Relaxed structures from a DFT study of an adlayer of atomic F on Si-terminated C49-TiSi2(021) (axes a < c < b)

They can include metastable forms and reference structures, such as a clean host or a free molecule. Learned potentials proposed many of the starting structures, and made any amorphous part.

A slab (F13Si60Ti30), relaxed in rev-vdW-DF2 with the first 50 atoms held:
103
Lattice="11.7086 0 0 -1.6479 11.592 0 0 0 25" pbc="T T F"
Si 1.822 2.099 6
Si 10.859 4.418 6
Si 8.188 6.736 6
Si 5.517 9.055 6
Si 2.845 11.373 6
Si 8.806 2.053 6.371
Si 6.135 4.371 6.371
Si 3.464 6.689 6.371
Si 0.793 9.008 6.371
Si 9.83 11.326 6.371
Ti 7.108 0.096 7.026
Ti 4.437 2.414 7.026
Ti 1.766 4.732 7.026
Ti -0.906 7.051 7.026
Ti 8.132 9.369 7.026
Ti 11.299 2.226 7.299
Ti 8.627 4.544 7.299
Ti 5.956 6.863 7.299
Ti 3.285 9.181 7.299
Ti 0.614 11.499 7.299
Si 9.6 0.269 7.954
Si 6.929 2.587 7.954
Si 4.258 4.906 7.954
Si 1.586 7.224 7.954
Si -1.085 9.543 7.954
Si 4.876 0.222 8.325
Si 2.205 2.541 8.325
Si -0.466 4.859 8.325
Si 8.571 7.177 8.325
Si 5.9 9.496 8.325
Si 0.732 0.844 9.162
Si 9.77 3.162 9.162
Si 7.098 5.481 9.162
Si 4.427 7.799 9.162
Si 1.756 10.117 9.162
Si 7.717 0.797 9.533
Si 5.045 3.115 9.533
Si 2.374 5.434 9.533
Si -0.297 7.752 9.533
Si 8.74 10.07 9.533
Ti 3.347 1.158 10.188
Ti 0.676 3.477 10.188
Ti 9.713 5.795 10.188
Ti 7.042 8.114 10.188
Ti 4.371 10.432 10.188
Ti 10.209 0.97 10.46
Ti 7.538 3.289 10.46
Ti 4.866 5.607 10.46
Ti 2.195 7.926 10.46
Ti -0.476 10.244 10.46
Si 5.849 1.348 11.109
Si 3.179 3.664 11.114
Si 0.507 5.986 11.123
Si 9.552 8.295 11.113
Si 6.884 10.62 11.095
Si 1.1 1.25 11.487
Si 10.127 3.58 11.476
Si 7.466 5.883 11.467
Si 4.782 8.2 11.471
Si 2.064 10.499 11.491
Si 8.668 1.91 12.337
Si 5.986 4.21 12.341
Si 9.69 11.166 12.329
Si 3.317 6.543 12.38
Si 0.674 8.853 12.531
Si 1.225 4.11 12.724
Si 7.605 8.761 12.719
Si 4.985 11.107 12.72
Si 3.903 1.824 12.758
Si 10.296 6.443 12.756
Ti 5.898 6.739 13.246
Ti 11.196 2.101 13.267
Ti 8.515 4.433 13.276
Ti 3.247 9.109 13.308
Ti 0.501 11.393 13.373
Ti 6.443 2.046 13.622
Ti 3.762 4.328 13.644
Ti 10.017 8.996 13.608
Ti 7.45 11.319 13.598
Ti 1.108 6.564 13.702
Si 5.689 9.219 14.142
Si 3.077 11.556 14.104
Si 1.937 2.264 14.167
Si 10.937 4.492 14.163
Si 8.32 6.875 14.15
Si 8.815 2.072 14.799
Si 6.149 4.44 14.796
Si 9.765 11.353 14.768
Si 4.03 7.168 14.94
F 2.765 5.903 15.141
F 9.134 7.849 15.318
F 5.42 0.84 15.375
F 2.739 3.166 15.367
F 0.043 5.356 15.368
Si 1.889 9.178 15.402
F 6.423 10.062 15.398
F 0.777 7.882 15.48
F 0.72 10.396 15.478
F -0.001 0.169 16.315
F 9.149 2.432 16.347
F 6.477 4.733 16.361
F 4.323 7.285 16.518
F 2.374 9.254 16.921

A slab (F15Si60Ti30), relaxed in rev-vdW-DF2 with the first 50 atoms held:
105
Lattice="11.7086 0 0 -1.6479 11.592 0 0 0 25" pbc="T T F"
Si 1.822 2.099 6
Si 10.859 4.418 6
Si 8.188 6.736 6
Si 5.517 9.055 6
Si 2.845 11.373 6
Si 8.806 2.053 6.371
Si 6.135 4.371 6.371
Si 3.464 6.689 6.371
Si 0.793 9.008 6.371
Si 9.83 11.326 6.371
Ti 7.108 0.096 7.026
Ti 4.437 2.414 7.026
Ti 1.766 4.732 7.026
Ti -0.906 7.051 7.026
Ti 8.132 9.369 7.026
Ti 11.299 2.226 7.299
Ti 8.627 4.544 7.299
Ti 5.956 6.863 7.299
Ti 3.285 9.181 7.299
Ti 0.614 11.499 7.299
Si 9.6 0.269 7.954
Si 6.929 2.587 7.954
Si 4.258 4.906 7.954
Si 1.586 7.224 7.954
Si -1.085 9.543 7.954
Si 4.876 0.222 8.325
Si 2.205 2.541 8.325
Si -0.466 4.859 8.325
Si 8.571 7.177 8.325
Si 5.9 9.496 8.325
Si 0.732 0.844 9.162
Si 9.77 3.162 9.162
Si 7.098 5.481 9.162
Si 4.427 7.799 9.162
Si 1.756 10.117 9.162
Si 7.717 0.797 9.533
Si 5.045 3.115 9.533
Si 2.374 5.434 9.533
Si -0.297 7.752 9.533
Si 8.74 10.07 9.533
Ti 3.347 1.158 10.188
Ti 0.676 3.477 10.188
Ti 9.713 5.795 10.188
Ti 7.042 8.114 10.188
Ti 4.371 10.432 10.188
Ti 10.209 0.97 10.46
Ti 7.538 3.289 10.46
Ti 4.866 5.607 10.46
Ti 2.195 7.926 10.46
Ti -0.476 10.244 10.46
Si 5.839 1.356 11.121
Si 3.173 3.667 11.09
Si 0.515 5.973 11.095
Si 9.55 8.306 11.109
Si 6.871 10.624 11.09
Si 1.11 1.295 11.471
Si 10.137 3.58 11.456
Si 7.433 5.865 11.482
Si 4.768 8.19 11.498
Si 2.092 10.513 11.464
Si 8.675 1.878 12.311
Si 3.347 6.517 12.434
Si 9.736 11.201 12.362
Si 6.035 4.242 12.465
Si 0.663 8.903 12.499
Si 3.881 1.871 12.703
Si 1.279 4.103 12.721
Si 10.29 6.478 12.726
Si 7.582 8.8 12.69
Si 4.966 11.093 12.727
Ti 11.216 2.155 13.256
Ti 8.618 4.436 13.302
Ti 3.207 9.179 13.283
Ti 0.549 11.472 13.282
Ti 5.862 6.751 13.436
Ti 3.739 4.248 13.608
Ti 1.071 6.616 13.592
Ti 7.493 11.247 13.614
Ti 6.468 2.017 13.661
Ti 10.069 9.011 13.671
Si 4.636 0.073 14.053
Si -0.642 4.599 14.089
Si 8.314 6.983 14.063
Si 5.668 9.232 14.176
Si 2.04 2.374 14.341
Si 8.949 2.039 14.618
Si 0.234 0.375 14.933
F 9.178 10.523 15.089
F 2.344 6.913 15.185
F 5.438 0.851 15.337
F 5.825 3.532 15.263
F 0.098 5.534 15.318
Si 4.069 6.657 15.274
Si 6.462 5.142 15.357
F 9.07 7.764 15.357
F -0.192 8.827 15.445
F 2.319 9.285 15.429
Si 0.871 10.158 15.366
F 6.452 10.168 15.364
F 8.055 4.628 15.531
F 3.647 5.023 15.608
F 0.222 0.633 16.525
F 4.21 7.322 16.72
F 6.181 5.389 16.918
F 0.866 10.633 16.893

A slab (F15Si60Ti30), relaxed in rev-vdW-DF2 with the first 50 atoms held:
105
Lattice="11.7086 0 0 -1.6479 11.592 0 0 0 25" pbc="T T F"
Si 1.822 2.099 6
Si 10.859 4.418 6
Si 8.188 6.736 6
Si 5.517 9.055 6
Si 2.845 11.373 6
Si 8.806 2.053 6.371
Si 6.135 4.371 6.371
Si 3.464 6.689 6.371
Si 0.793 9.008 6.371
Si 9.83 11.326 6.371
Ti 7.108 0.096 7.026
Ti 4.437 2.414 7.026
Ti 1.766 4.732 7.026
Ti -0.906 7.051 7.026
Ti 8.132 9.369 7.026
Ti 11.299 2.226 7.299
Ti 8.627 4.544 7.299
Ti 5.956 6.863 7.299
Ti 3.285 9.181 7.299
Ti 0.614 11.499 7.299
Si 9.6 0.269 7.954
Si 6.929 2.587 7.954
Si 4.258 4.906 7.954
Si 1.586 7.224 7.954
Si -1.085 9.543 7.954
Si 4.876 0.222 8.325
Si 2.205 2.541 8.325
Si -0.466 4.859 8.325
Si 8.571 7.177 8.325
Si 5.9 9.496 8.325
Si 0.732 0.844 9.162
Si 9.77 3.162 9.162
Si 7.098 5.481 9.162
Si 4.427 7.799 9.162
Si 1.756 10.117 9.162
Si 7.717 0.797 9.533
Si 5.045 3.115 9.533
Si 2.374 5.434 9.533
Si -0.297 7.752 9.533
Si 8.74 10.07 9.533
Ti 3.347 1.158 10.188
Ti 0.676 3.477 10.188
Ti 9.713 5.795 10.188
Ti 7.042 8.114 10.188
Ti 4.371 10.432 10.188
Ti 10.209 0.97 10.46
Ti 7.538 3.289 10.46
Ti 4.866 5.607 10.46
Ti 2.195 7.926 10.46
Ti -0.476 10.244 10.46
Si 5.843 1.345 11.104
Si 3.175 3.669 11.104
Si 0.514 5.984 11.122
Si 9.546 8.308 11.124
Si 6.881 10.614 11.115
Si 1.112 1.276 11.46
Si 10.133 3.571 11.461
Si 7.45 5.898 11.47
Si 4.756 8.188 11.489
Si 2.078 10.513 11.473
Si 6.015 4.219 12.328
Si 8.7 1.89 12.397
Si 3.339 6.514 12.437
Si 9.717 11.189 12.379
Si 0.639 8.901 12.512
Si 3.889 1.853 12.708
Si 10.264 6.489 12.747
Si 7.58 8.743 12.729
Si 4.966 11.091 12.721
Si 1.303 4.127 12.756
Ti 11.28 2.164 13.225
Ti 8.573 4.443 13.252
Ti 5.833 6.743 13.338
Ti 3.189 9.172 13.286
Ti 0.534 11.49 13.295
Ti 6.429 2.059 13.601
Ti 3.887 4.228 13.641
Ti 1.094 6.619 13.635
Ti 10.037 9.005 13.702
Ti 7.468 11.259 13.661
Si 4.654 0.068 14.069
Si 11.022 4.603 14.104
Si 8.257 6.839 14.181
Si 5.621 9.179 14.165
Si 2.1 2.405 14.35
Si 6.439 4.388 14.784
Si 9.423 2.535 14.948
Si 0.19 0.466 14.973
F 9.117 10.625 15.123
F 8.388 1.128 15.201
F 2.49 6.835 15.216
F 5.459 0.908 15.317
F 0.086 5.506 15.335
Si 4.204 6.493 15.35
F 9.015 7.773 15.374
F 2.226 9.208 15.398
F 6.431 10.067 15.358
Si 0.825 10.156 15.376
F -0.282 8.855 15.469
F 3.72 4.897 15.697
F 6.516 4.671 16.388
F 9.577 2.874 16.515
F 0.263 0.668 16.567
F 4.42 7.103 16.809
F 0.871 10.616 16.905

A slab (F15Si60Ti30), relaxed in rev-vdW-DF2 with the first 50 atoms held:
105
Lattice="11.7086 0 0 -1.6479 11.592 0 0 0 25" pbc="T T F"
Si 1.822 2.099 6
Si 10.859 4.418 6
Si 8.188 6.736 6
Si 5.517 9.055 6
Si 2.845 11.373 6
Si 8.806 2.053 6.371
Si 6.135 4.371 6.371
Si 3.464 6.689 6.371
Si 0.793 9.008 6.371
Si 9.83 11.326 6.371
Ti 7.108 0.096 7.026
Ti 4.437 2.414 7.026
Ti 1.766 4.732 7.026
Ti -0.906 7.051 7.026
Ti 8.132 9.369 7.026
Ti 11.299 2.226 7.299
Ti 8.627 4.544 7.299
Ti 5.956 6.863 7.299
Ti 3.285 9.181 7.299
Ti 0.614 11.499 7.299
Si 9.6 0.269 7.954
Si 6.929 2.587 7.954
Si 4.258 4.906 7.954
Si 1.586 7.224 7.954
Si -1.085 9.543 7.954
Si 4.876 0.222 8.325
Si 2.205 2.541 8.325
Si -0.466 4.859 8.325
Si 8.571 7.177 8.325
Si 5.9 9.496 8.325
Si 0.732 0.844 9.162
Si 9.77 3.162 9.162
Si 7.098 5.481 9.162
Si 4.427 7.799 9.162
Si 1.756 10.117 9.162
Si 7.717 0.797 9.533
Si 5.045 3.115 9.533
Si 2.374 5.434 9.533
Si -0.297 7.752 9.533
Si 8.74 10.07 9.533
Ti 3.347 1.158 10.188
Ti 0.676 3.477 10.188
Ti 9.713 5.795 10.188
Ti 7.042 8.114 10.188
Ti 4.371 10.432 10.188
Ti 10.209 0.97 10.46
Ti 7.538 3.289 10.46
Ti 4.866 5.607 10.46
Ti 2.195 7.926 10.46
Ti -0.476 10.244 10.46
Si 5.849 1.335 11.108
Si 3.185 3.67 11.123
Si 0.51 5.994 11.109
Si 9.534 8.303 11.113
Si 6.876 10.61 11.108
Si 1.081 1.238 11.457
Si 10.124 3.571 11.469
Si 7.461 5.878 11.46
Si 4.768 8.179 11.471
Si 2.089 10.515 11.469
Si 5.989 4.177 12.312
Si 8.688 1.891 12.387
Si 0.574 8.878 12.396
Si 9.688 11.175 12.384
Si 3.368 6.54 12.492
Si 3.934 1.802 12.739
Si 1.287 4.164 12.74
Si 10.27 6.49 12.737
Si 7.575 8.752 12.712
Si 4.95 11.065 12.689
Ti 3.186 9.111 13.232
Ti 11.254 2.158 13.255
Ti 8.555 4.45 13.284
Ti 5.904 6.733 13.306
Ti 0.544 11.413 13.295
Ti 6.453 1.959 13.645
Ti 1.062 6.68 13.592
Ti 3.825 4.294 13.687
Ti 10.006 9.004 13.687
Ti 7.438 11.254 13.652
Si 1.98 2.26 14.141
Si 11.027 4.628 14.128
Si 5.594 9.149 14.145
Si 2.999 11.51 14.138
Si 8.283 6.865 14.153
Si 6.331 4.368 14.623
Si 0.222 0.391 14.96
Si 9.413 2.51 14.955
F 1.86 8.349 14.97
F 9.087 10.625 15.135
F 8.263 1.155 15.157
Si 0.84 9.843 15.195
F 5.465 0.841 15.328
F 0.136 5.587 15.319
F 6.4 10.048 15.335
F 2.742 3.031 15.423
F 8.935 7.776 15.403
F 3.449 5.586 15.491
F -0.484 8.817 15.487
Si 4.85 6.565 15.664
F 4.149 7.831 16.39
F 9.503 2.819 16.534
F 0.395 0.568 16.555
F 1.323 10.118 16.693
F 5.571 5.873 16.937

A slab (F18Si60Ti30), relaxed in rev-vdW-DF2 with the first 50 atoms held:
108
Lattice="11.7086 0 0 -1.6479 11.592 0 0 0 25" pbc="T T F"
Si 1.822 2.099 6
Si 10.859 4.418 6
Si 8.188 6.736 6
Si 5.517 9.055 6
Si 2.845 11.373 6
Si 8.806 2.053 6.371
Si 6.135 4.371 6.371
Si 3.464 6.689 6.371
Si 0.793 9.008 6.371
Si 9.83 11.326 6.371
Ti 7.108 0.096 7.026
Ti 4.437 2.414 7.026
Ti 1.766 4.732 7.026
Ti -0.906 7.051 7.026
Ti 8.132 9.369 7.026
Ti 11.299 2.226 7.299
Ti 8.627 4.544 7.299
Ti 5.956 6.863 7.299
Ti 3.285 9.181 7.299
Ti 0.614 11.499 7.299
Si 9.6 0.269 7.954
Si 6.929 2.587 7.954
Si 4.258 4.906 7.954
Si 1.586 7.224 7.954
Si -1.085 9.543 7.954
Si 4.876 0.222 8.325
Si 2.205 2.541 8.325
Si -0.466 4.859 8.325
Si 8.571 7.177 8.325
Si 5.9 9.496 8.325
Si 0.732 0.844 9.162
Si 9.77 3.162 9.162
Si 7.098 5.481 9.162
Si 4.427 7.799 9.162
Si 1.756 10.117 9.162
Si 7.717 0.797 9.533
Si 5.045 3.115 9.533
Si 2.374 5.434 9.533
Si -0.297 7.752 9.533
Si 8.74 10.07 9.533
Ti 3.347 1.158 10.188
Ti 0.676 3.477 10.188
Ti 9.713 5.795 10.188
Ti 7.042 8.114 10.188
Ti 4.371 10.432 10.188
Ti 10.209 0.97 10.46
Ti 7.538 3.289 10.46
Ti 4.866 5.607 10.46
Ti 2.195 7.926 10.46
Ti -0.476 10.244 10.46
Si 5.835 1.325 11.088
Si 3.196 3.66 11.139
Si 0.517 5.984 11.112
Si 9.546 8.316 11.131
Si 6.853 10.609 11.088
Si 1.072 1.246 11.478
Si 10.162 3.613 11.507
Si 7.447 5.867 11.469
Si 4.795 8.237 11.478
Si 2.147 10.536 11.471
Si 8.761 2.026 12.444
Si 3.369 6.588 12.431
Si 0.709 8.885 12.418
Si 6.032 4.269 12.527
Si 9.732 11.216 12.512
Si 1.237 4.146 12.728
Si 10.306 6.449 12.713
Si 4.924 11.085 12.652
Si 3.994 1.788 12.794
Si 7.602 8.858 12.783
Ti 5.913 6.847 13.233
Ti 0.611 11.419 13.23
Ti 3.294 9.137 13.348
Ti 11.288 2.133 13.366
Ti 8.541 4.535 13.358
Ti 6.518 1.898 13.48
Ti 7.314 11.398 13.472
Ti 1.069 6.68 13.612
Ti 3.711 4.346 13.681
Ti 10.174 8.934 13.668
Si 2.022 2.273 14.102
Si 8.374 6.978 14.092
Si 11 4.584 14.215
Si 4.842 0.065 14.401
Si 5.818 9.514 14.395
Si 1.26 8.986 14.984
F 0.392 10.499 15.084
F 2.804 6.098 15.225
F 5.224 6.657 15.2
F 0.106 5.601 15.329
Si 3.763 7.553 15.271
F 2.668 3.215 15.355
F 4.988 4.244 15.44
F 9.214 7.696 15.368
F 9.749 10.153 15.441
Si 7.562 0.66 15.485
F 11.288 1.225 15.576
Si 6.382 3.297 15.602
F 7.641 4.398 15.557
Si 8.683 11.448 15.618
F 4.197 0.393 15.871
F 6.304 8.943 15.858
F 8.469 1.701 16.388
F 1.247 8.783 16.585
F 5.203 11.41 16.66
F 3.775 7.807 16.84
F 6.229 3.035 17.168
F 8.438 11.269 17.182

A slab (F18Si60Ti30), relaxed in rev-vdW-DF2 with the first 50 atoms held:
108
Lattice="11.7086 0 0 -1.6479 11.592 0 0 0 25" pbc="T T F"
Si 1.822 2.099 6
Si 10.859 4.418 6
Si 8.188 6.736 6
Si 5.517 9.055 6
Si 2.845 11.373 6
Si 8.806 2.053 6.371
Si 6.135 4.371 6.371
Si 3.464 6.689 6.371
Si 0.793 9.008 6.371
Si 9.83 11.326 6.371
Ti 7.108 0.096 7.026
Ti 4.437 2.414 7.026
Ti 1.766 4.732 7.026
Ti -0.906 7.051 7.026
Ti 8.132 9.369 7.026
Ti 11.299 2.226 7.299
Ti 8.627 4.544 7.299
Ti 5.956 6.863 7.299
Ti 3.285 9.181 7.299
Ti 0.614 11.499 7.299
Si 9.6 0.269 7.954
Si 6.929 2.587 7.954
Si 4.258 4.906 7.954
Si 1.586 7.224 7.954
Si -1.085 9.543 7.954
Si 4.876 0.222 8.325
Si 2.205 2.541 8.325
Si -0.466 4.859 8.325
Si 8.571 7.177 8.325
Si 5.9 9.496 8.325
Si 0.732 0.844 9.162
Si 9.77 3.162 9.162
Si 7.098 5.481 9.162
Si 4.427 7.799 9.162
Si 1.756 10.117 9.162
Si 7.717 0.797 9.533
Si 5.045 3.115 9.533
Si 2.374 5.434 9.533
Si -0.297 7.752 9.533
Si 8.74 10.07 9.533
Ti 3.347 1.158 10.188
Ti 0.676 3.477 10.188
Ti 9.713 5.795 10.188
Ti 7.042 8.114 10.188
Ti 4.371 10.432 10.188
Ti 10.209 0.97 10.46
Ti 7.538 3.289 10.46
Ti 4.866 5.607 10.46
Ti 2.195 7.926 10.46
Ti -0.476 10.244 10.46
Si 5.851 1.353 11.115
Si 3.166 3.666 11.091
Si 0.521 5.973 11.11
Si 9.542 8.318 11.116
Si 6.865 10.617 11.08
Si 2.123 10.532 11.438
Si 1.094 1.269 11.472
Si 10.152 3.567 11.474
Si 7.425 5.891 11.465
Si 4.769 8.178 11.487
Si 8.684 1.954 12.4
Si 6.03 4.256 12.438
Si 3.338 6.516 12.448
Si 0.701 8.903 12.411
Si 9.731 11.182 12.44
Si 3.884 1.864 12.675
Si 10.293 6.479 12.697
Si 1.281 4.085 12.765
Si 7.597 8.864 12.774
Si 4.968 11.087 12.753
Ti 8.607 4.536 13.241
Ti 3.219 9.172 13.222
Ti 0.611 11.443 13.244
Ti 11.277 2.092 13.338
Ti 5.852 6.761 13.417
Ti 7.41 11.345 13.507
Ti 3.763 4.226 13.615
Ti 1.046 6.675 13.618
Ti 6.439 2.041 13.664
Ti 10.181 8.967 13.659
Si 4.645 0.089 14.035
Si 11.04 4.603 14.093
Si 8.325 7.018 14.08
Si 5.641 9.218 14.238
Si 2.094 2.316 14.324
Si 9.541 2.576 15.022
F 7.98 1.835 15.246
F 5.722 3.532 15.195
F 2.336 6.901 15.212
F 0.133 8.421 15.211
Si 11.291 0.413 15.264
F 5.414 0.853 15.336
Si 6.393 5.149 15.289
F 0.036 5.498 15.345
Si 4.053 6.662 15.266
Si 0.965 9.966 15.301
F 10.065 10.315 15.339
F 7.961 4.513 15.382
F 9.147 7.743 15.365
F 2.52 9.291 15.38
F 8.013 11.374 15.489
F 3.639 5.022 15.601
F 5.87 9.747 15.76
F 9.709 2.993 16.564
F 4.226 7.297 16.718
F -0.011 0.744 16.773
F 6.208 5.353 16.867
F 0.756 10.262 16.857

A slab (F18Si60Ti30), relaxed in rev-vdW-DF2 with the first 50 atoms held:
108
Lattice="11.7086 0 0 -1.6479 11.592 0 0 0 25" pbc="T T F"
Si 1.822 2.099 6
Si 10.859 4.418 6
Si 8.188 6.736 6
Si 5.517 9.055 6
Si 2.845 11.373 6
Si 8.806 2.053 6.371
Si 6.135 4.371 6.371
Si 3.464 6.689 6.371
Si 0.793 9.008 6.371
Si 9.83 11.326 6.371
Ti 7.108 0.096 7.026
Ti 4.437 2.414 7.026
Ti 1.766 4.732 7.026
Ti -0.906 7.051 7.026
Ti 8.132 9.369 7.026
Ti 11.299 2.226 7.299
Ti 8.627 4.544 7.299
Ti 5.956 6.863 7.299
Ti 3.285 9.181 7.299
Ti 0.614 11.499 7.299
Si 9.6 0.269 7.954
Si 6.929 2.587 7.954
Si 4.258 4.906 7.954
Si 1.586 7.224 7.954
Si -1.085 9.543 7.954
Si 4.876 0.222 8.325
Si 2.205 2.541 8.325
Si -0.466 4.859 8.325
Si 8.571 7.177 8.325
Si 5.9 9.496 8.325
Si 0.732 0.844 9.162
Si 9.77 3.162 9.162
Si 7.098 5.481 9.162
Si 4.427 7.799 9.162
Si 1.756 10.117 9.162
Si 7.717 0.797 9.533
Si 5.045 3.115 9.533
Si 2.374 5.434 9.533
Si -0.297 7.752 9.533
Si 8.74 10.07 9.533
Ti 3.347 1.158 10.188
Ti 0.676 3.477 10.188
Ti 9.713 5.795 10.188
Ti 7.042 8.114 10.188
Ti 4.371 10.432 10.188
Ti 10.209 0.97 10.46
Ti 7.538 3.289 10.46
Ti 4.866 5.607 10.46
Ti 2.195 7.926 10.46
Ti -0.476 10.244 10.46
Si 5.835 1.357 11.111
Si 3.191 3.661 11.135
Si 0.504 5.981 11.118
Si 9.55 8.303 11.134
Si 6.877 10.61 11.122
Si 1.099 1.245 11.453
Si 10.144 3.615 11.474
Si 7.42 5.867 11.453
Si 4.779 8.203 11.456
Si 2.13 10.521 11.454
Si 8.676 1.933 12.241
Si 0.706 8.822 12.334
Si 3.345 6.553 12.417
Si 5.989 4.283 12.535
Si 9.729 11.206 12.46
Si 1.226 4.111 12.714
Si 3.964 1.825 12.838
Si 10.274 6.461 12.79
Si 4.91 11.114 12.754
Si 7.662 8.851 12.865
Ti 11.227 2.125 13.215
Ti 5.896 6.84 13.224
Ti 0.582 11.402 13.212
Ti 8.513 4.473 13.267
Ti 3.234 9.069 13.289
Ti 6.586 2.002 13.596
Ti 1.055 6.644 13.624
Ti 10.231 8.966 13.641
Ti 7.421 11.466 13.578
Ti 3.642 4.337 13.712
Si 10.974 4.53 14.146
Si 1.892 2.203 14.155
Si 8.326 6.904 14.206
Si 5.689 9.357 14.194
Si 2.986 11.47 14.237
Si 9.207 2.416 14.807
Si 1.207 8.893 14.945
F 0.02 10.249 14.866
F 7.925 1.058 15.03
F 2.753 6.057 15.197
F 5.199 6.692 15.243
Si 3.709 7.526 15.255
F 2.483 3.166 15.399
F 0.015 5.4 15.379
F 4.701 4.261 15.555
F 9.544 9.444 15.578
F 5.058 0.386 15.726
Si 6.184 3.458 15.712
F 8.671 7.067 15.777
F 5.928 9.481 15.799
Si 8.726 10.94 15.797
F 7.143 4.74 15.986
F 11.638 0.271 16.204
F 9.308 2.621 16.407
F 1.278 9.047 16.546
F 3.655 7.777 16.824
F 6.018 2.794 17.153
F 8 10.685 17.194

A slab (F18Si60Ti30), relaxed in rev-vdW-DF2 with the first 50 atoms held:
108
Lattice="11.7086 0 0 -1.6479 11.592 0 0 0 25" pbc="T T F"
Si 1.822 2.099 6
Si 10.859 4.418 6
Si 8.188 6.736 6
Si 5.517 9.055 6
Si 2.845 11.373 6
Si 8.806 2.053 6.371
Si 6.135 4.371 6.371
Si 3.464 6.689 6.371
Si 0.793 9.008 6.371
Si 9.83 11.326 6.371
Ti 7.108 0.096 7.026
Ti 4.437 2.414 7.026
Ti 1.766 4.732 7.026
Ti -0.906 7.051 7.026
Ti 8.132 9.369 7.026
Ti 11.299 2.226 7.299
Ti 8.627 4.544 7.299
Ti 5.956 6.863 7.299
Ti 3.285 9.181 7.299
Ti 0.614 11.499 7.299
Si 9.6 0.269 7.954
Si 6.929 2.587 7.954
Si 4.258 4.906 7.954
Si 1.586 7.224 7.954
Si -1.085 9.543 7.954
Si 4.876 0.222 8.325
Si 2.205 2.541 8.325
Si -0.466 4.859 8.325
Si 8.571 7.177 8.325
Si 5.9 9.496 8.325
Si 0.732 0.844 9.162
Si 9.77 3.162 9.162
Si 7.098 5.481 9.162
Si 4.427 7.799 9.162
Si 1.756 10.117 9.162
Si 7.717 0.797 9.533
Si 5.045 3.115 9.533
Si 2.374 5.434 9.533
Si -0.297 7.752 9.533
Si 8.74 10.07 9.533
Ti 3.347 1.158 10.188
Ti 0.676 3.477 10.188
Ti 9.713 5.795 10.188
Ti 7.042 8.114 10.188
Ti 4.371 10.432 10.188
Ti 10.209 0.97 10.46
Ti 7.538 3.289 10.46
Ti 4.866 5.607 10.46
Ti 2.195 7.926 10.46
Ti -0.476 10.244 10.46
Si 5.856 1.345 11.09
Si 3.163 3.679 11.089
Si 0.502 5.991 11.118
Si 9.549 8.292 11.098
Si 6.879 10.616 11.109
Si 1.112 1.217 11.452
Si 10.107 3.569 11.46
Si 7.46 5.869 11.452
Si 4.779 8.212 11.466
Si 2.088 10.483 11.476
Si 8.698 1.88 12.434
Si 5.945 4.234 12.377
Si 3.331 6.561 12.365
Si 9.698 11.189 12.357
Si 0.674 8.849 12.504
Si 3.91 1.906 12.682
Si 1.229 4.126 12.692
Si 7.617 8.74 12.723
Si 4.968 11.104 12.74
Si 10.286 6.497 12.771
Ti 11.261 2.163 13.223
Ti 8.534 4.451 13.239
Ti 5.922 6.728 13.254
Ti 3.249 9.145 13.33
Ti 0.564 11.396 13.352
Ti 6.42 2.046 13.567
Ti 3.671 4.38 13.636
Ti 10.051 9.035 13.603
Ti 7.487 11.237 13.647
Ti 1.142 6.59 13.691
Si 4.66 0.123 14.07
Si 1.954 2.237 14.133
Si 10.964 4.57 14.117
Si 5.686 9.189 14.116
Si 8.308 6.869 14.192
Si 4.1 7.127 14.905
Si 0.287 0.34 14.972
F 7.295 3.661 14.975
Si 6.223 5.158 15.143
F 2.851 5.832 15.106
F 9.002 10.732 15.129
Si 9.923 2.211 15.172
F 5.519 1.006 15.292
F 8.68 1.071 15.385
F 2.557 3.112 15.414
F 4.931 4.079 15.403
F 0.075 5.344 15.37
F 1.066 7.819 15.368
F -0.897 8.977 15.426
F 2.636 9.519 15.42
Si 0.854 9.572 15.397
F 6.415 10.016 15.382
F 8.681 7.418 15.68
F 4.147 7.441 16.481
F 0.391 0.582 16.568
F 9.827 2.88 16.619
F 6.65 5.424 16.657
F 0.775 9.917 16.956
